Relaxed point defects in HfNi2Ge2 (I4/mmm)

Each is one defect in a periodic cell, named by the atoms that it adds and removes. Nearby atoms may have rearranged, and its site needn't be the most stable one. Unless it was free, the lattice is the bulk crystal's, which may come from another functional.

One interstitial H atom (Ge4HHf2Ni4), relaxed in r2SCAN with the lattice free:
11
Lattice="3.8625 3.8692 -0.0001 -1.9463 1.9494 -4.9076 -7.7851 7.7981 -9.8154" pbc="T T T"
Ge -5.79 9.532 -11.075
Ge -2.099 9.788 -8.624
Ni -3.895 5.848 -7.678
Ni -1.964 7.783 -7.47
Ge -3.946 4.114 -6.167
H -0.018 5.833 -5.577
Hf -1.94 2.003 -4.891
Hf -1.958 5.795 -4.891
Ge 0.118 3.828 -3.717
Ni -0.003 1.949 -2.342
Ni 1.929 3.884 -2.236
